Relaxed structures: amorphous Al34B34Si32 oxide

A learned potential made each cell by melting and quenching, and DFT then relaxed it at 0 K.

A cell of the glass, with its volume free (Al13B13O63Si12), relaxed in r2SCAN+rVV10:
101
Lattice="10.7143 0 0 0 10.7143 0 0 0 10.7143" pbc="T T T"
O 5.323 1.963 0.123
O 3.647 3.741 0.076
Al 8 10.621 0.063
Al 5.653 3.763 0.17
O 1.408 5.382 0.499
O 3.635 9.364 0.478
O 2.796 1.155 0.704
O 6.465 10.056 0.822
O 9.411 3.313 0.934
O 8.018 6.767 1.039
B 0.703 6.365 1.05
O 1.159 7.693 1.078
Al 6.309 6.611 1.323
O 8.226 1.086 1.351
Si 3.206 10.49 1.53
O 5.689 4.881 1.593
O 10.244 6.1 1.713
B 8.908 6.158 1.831
Al 6.016 0.668 2.029
Si 9.336 2.093 1.995
Si 0.886 8.704 2.302
O 1.859 10.026 2.313
O 0.072 1.624 2.404
O 10.093 9.281 2.405
O 4.426 0.106 2.507
O 5.898 2.38 2.617
O 5.547 7.445 2.607
O 8.342 5.467 2.911
Al 5.255 3.982 3.159
O 8.552 2.697 3.384
O 7.018 0.367 3.656
O 1.112 7.933 3.712
B 9.672 9.664 3.664
Al 0.743 1.139 3.926
Si 8.299 4.298 3.947
O 3.757 3.847 3.992
Al 6.834 2.105 4.114
Si 5.166 7.62 4.141
O 8.522 9.019 4.081
O 6.744 3.979 4.335
O 3.579 7.644 4.366
O 10.315 10.611 4.417
O 2.538 1.216 4.532
O 5.86 8.981 4.727
Si 7.242 9.791 4.669
O 0.789 2.762 4.805
Si 2.157 8.13 4.927
Al 2.657 3.073 5.063
O 9.382 4.437 5.101
O 5.723 6.419 5.07
O 2.376 9.719 5.214
B 3.004 0.159 5.266
O 5.708 1.819 5.393
Si 0.01 3.842 5.779
O 1.208 4.876 6.005
O 7.58 10.228 6.191
O 4.035 0.299 6.268
B 6.21 6.65 6.347
O 1.57 7.53 6.261
B 5.199 1.156 6.365
O 7.581 6.704 6.442
O 3.022 2.712 6.745
O 8.346 1.601 6.818
B 8.527 0.246 6.875
Al 0.841 6.219 7.104
O 10.277 3.181 7.17
O 5.39 6.845 7.409
O 9.883 6.055 7.501
O 9.549 10.45 7.599
O 5.595 1.14 7.69
Si 8.874 2.76 7.834
Si 8.467 6.697 7.808
O 7.644 3.803 7.882
Al 3.732 0.196 8.124
B 2.756 2.839 8.051
O 2.096 10.409 8.14
O 8.61 8.183 8.416
B 1.765 9.15 8.466
B 6.113 0.314 8.693
O 2.026 3.7 8.72
O 1.635 6.22 8.672
O 2.861 8.298 8.677
O 0.495 8.707 8.663
Si 9.712 9.317 8.764
O 3.429 1.817 8.925
O 7.513 5.932 8.936
B 2.732 6.981 8.918
B 7.157 4.514 8.997
Al 5.477 6.355 9.066
O 5.101 10.104 9.065
O 7.296 0.433 9.232
O 5.7 4.574 9.27
O 9.27 2.504 9.411
O 3.705 6.197 9.512
Al 2.434 4.886 9.934
O 9.432 9.864 10.241
O 7.536 3.859 10.338
B 8.762 3.213 10.46
O 5.745 7.433 10.497
Si 3.711 2.135 10.558
Al 5.232 9.115 10.644

A cell of the glass, with its volume free (Al13B13O63Si12), relaxed in r2SCAN+rVV10:
101
Lattice="11.1773 0 0 0 11.1773 0 0 0 11.1773" pbc="T T T"
B 0.778 8.524 0.181
O 2.809 4.803 0.282
O 7.762 10.786 0.386
O 0.717 2.816 0.471
O 9.356 1.421 0.695
O 4.644 6.606 0.738
B 8.271 5.21 0.753
O 9.233 4.201 1.098
O 1.563 8.202 1.346
O 8.095 6.106 1.746
O 6.351 1.246 1.811
Si 7.162 11.034 1.882
B 9.558 1.116 2.041
B 2.379 9.055 1.983
O 4.011 1.513 2.204
O 2.271 10.353 2.218
Si 4.249 6.833 2.256
O 3.631 8.406 2.529
B 5.281 1.682 2.588
O 6.319 9.9 2.628
O 8.649 0.233 2.684
O 10.586 1.642 2.728
O 9.177 8.818 2.688
Al 8.944 4.618 2.845
O 3.476 5.572 2.827
Al 8.695 7.254 2.947
Al 2.956 0.489 3.076
O 5.576 7.185 3.172
O 7.373 4.076 3.296
O 9.981 6.068 3.311
Al 4.968 9.258 3.537
O 5.584 2.217 3.818
O 1.103 4.965 3.777
Al 9.4 10.031 3.848
O 11.02 10.613 4.011
Si 0.147 0.981 4.074
O 1.756 1.382 4.134
Si 2.655 5.206 4.193
B 6.332 6.648 4.233
O 4.122 10.753 4.161
O 9.919 3.941 4.315
O 7.619 6.846 4.297
Si 6.833 3.035 4.387
Si 10.892 5.349 4.463
O 8.101 2.115 4.834
O 3.18 3.868 4.876
O 2.827 6.515 5.096
O 5.027 8.548 5.216
O 5.566 6.019 5.279
O 8.473 9.951 5.274
O 10.647 1.675 5.367
Si 9.46 2.752 5.445
Al 2.519 2.471 5.632
O 6.354 3.785 5.752
Si 3.899 11.043 5.822
O 10.923 5.969 5.883
O 3.808 1.418 6.04
Al 4.155 7.102 5.972
B 5.754 4.891 6.147
O 2.496 10.297 6.054
O 0.861 8.597 6.217
B 5.712 9.234 6.295
O 5.195 10.444 6.609
Si 8.351 9.248 6.724
O 9.239 3.452 6.82
O 6.802 8.644 6.78
B 1.726 9.424 6.779
Al 10.965 7.375 6.927
O 1.47 2.733 6.967
O 9.39 8.082 6.983
O 5.158 5.118 7.346
O 3.81 7.62 7.513
O 8.319 10.401 7.89
O 1.967 9.412 8.193
Al 9.748 3.998 8.344
O 0.842 6.962 8.33
Si 1.274 2.393 8.535
Al 2.447 7.703 8.544
O 10.601 10.338 8.498
B 5.535 4.858 8.658
O 9.781 5.684 8.676
B 9.357 10.754 8.69
O 6.748 4.223 8.821
O 1.574 0.891 8.956
O 10.915 2.834 9.02
Al 0.978 10.488 9.243
O 2.193 3.411 9.439
O 4.759 5.214 9.687
Al 11.019 6.379 9.691
O 9.098 0.46 9.759
O 8.755 3.474 9.819
B 7.638 4.278 9.847
O 2.865 7.082 10.09
O 0.239 4.899 10.592
Si 3.74 5.921 10.724
O 1.055 9.716 10.781
Al 10.297 3.261 10.944
Si 1.576 3.944 10.855
O 7.466 5.181 10.858
O 11.056 7.618 10.907
B 8.693 0.446 11.009

A cell of the glass, with its volume free (Al13B13O63Si12), relaxed in r2SCAN+rVV10:
101
Lattice="11.0398 0 0 0 11.0398 0 0 0 11.0398" pbc="T T T"
B 10.96 2.565 0.005
Si 4.236 0.049 0.226
O 4.707 9.541 0.247
O 0.125 1.26 0.29
O 0.536 3.51 0.71
O 7.199 0.12 1.087
Si 7.117 3.909 1.181
O 9.326 7.551 1.231
O 9.899 10.218 1.241
Al 9.325 5.85 1.403
O 8.108 2.695 1.714
O 5.609 3.754 1.736
O 4.03 0.548 1.768
O 2.027 5.162 1.837
O 7.743 5.217 2.04
Si 0.735 4.224 2.17
O 2.669 7.736 2.174
Si 9.737 8.755 2.151
O 2.111 10.276 2.183
Al 8.324 10.866 2.262
O 10.506 5.153 2.446
B 3.223 10.951 2.64
Si 2.741 6.233 2.787
O 0.157 8.544 2.783
Si 1.715 8.847 2.862
B 8.503 2.506 3.023
O 4.242 5.688 3.031
Si 4.901 4.19 3.119
O 8.59 9.365 3.095
O 8.635 1.147 3.441
O 1.069 3.176 3.352
O 3.878 3.073 3.584
O 8.713 3.445 3.93
Al 7.853 4.962 3.896
O 3.53 10.908 4.012
O 6.158 4.308 4.189
O 1.858 6.404 4.155
Al 2.41 3.057 4.431
O 2.082 9.053 4.443
O 8.538 6.432 4.455
O 6.646 0.04 4.917
B 2.95 9.982 4.863
B 6.125 9.95 5.084
Al 8.268 0.77 5.199
O 5.545 8.847 5.262
O 2.374 4.477 5.596
O 9.222 10.492 5.642
B 5.898 4.647 5.727
O 5.606 5.989 5.708
Si 2.122 6.123 5.729
O 10.113 8.259 5.784
O 2.262 1.939 5.897
Si 8.951 7.101 5.874
B 10.117 9.6 6.067
O 3.221 10.06 6.231
O 8.105 2.06 6.309
O 4.852 3.817 6.288
O 7.23 4.34 6.287
O 3.156 7.188 6.311
Al 6.064 7.462 6.342
O 7.711 7.806 6.598
B 7.872 3.276 6.823
O 9.479 5.851 6.8
O 0.955 6.177 6.849
O 0.156 10.086 6.841
Al 3.016 0.687 6.93
Al 1.869 3.391 6.931
O 0.186 3.688 7.058
Al 3.459 8.521 7.343
Si 10.812 5.214 7.406
B 0.184 0.193 7.569
B 4.473 3.603 7.565
O 4.481 0.895 7.723
O 5.129 7.928 7.825
O 10.3 1.061 7.902
O 3.194 3.503 8.026
O 1.59 0.391 8.114
O 8.271 3.47 8.186
O 5.493 3.343 8.531
O 6.303 5.996 8.621
O 2.639 9.085 8.749
Al 8.985 1.795 8.831
Al 5.548 1.58 8.851
B 5.649 7.131 8.925
O 7.264 1.232 8.973
Al 6.871 4.403 9.004
O 10.743 5.215 9.027
Si 1.927 10.343 9.409
O 6.661 9.583 9.884
O 10.132 2.992 9.972
B 10.09 4.504 9.968
O 9.101 0.335 10.107
O 0.456 10.038 10.062
O 5.42 7.59 10.176
O 2.823 0.129 10.447
Al 7.232 0.106 10.413
O 5.303 0.966 10.478
B 5.631 8.934 10.452
O 7.062 3.962 10.649
O 9.399 5.076 10.92
Si 10.429 10.93 10.897
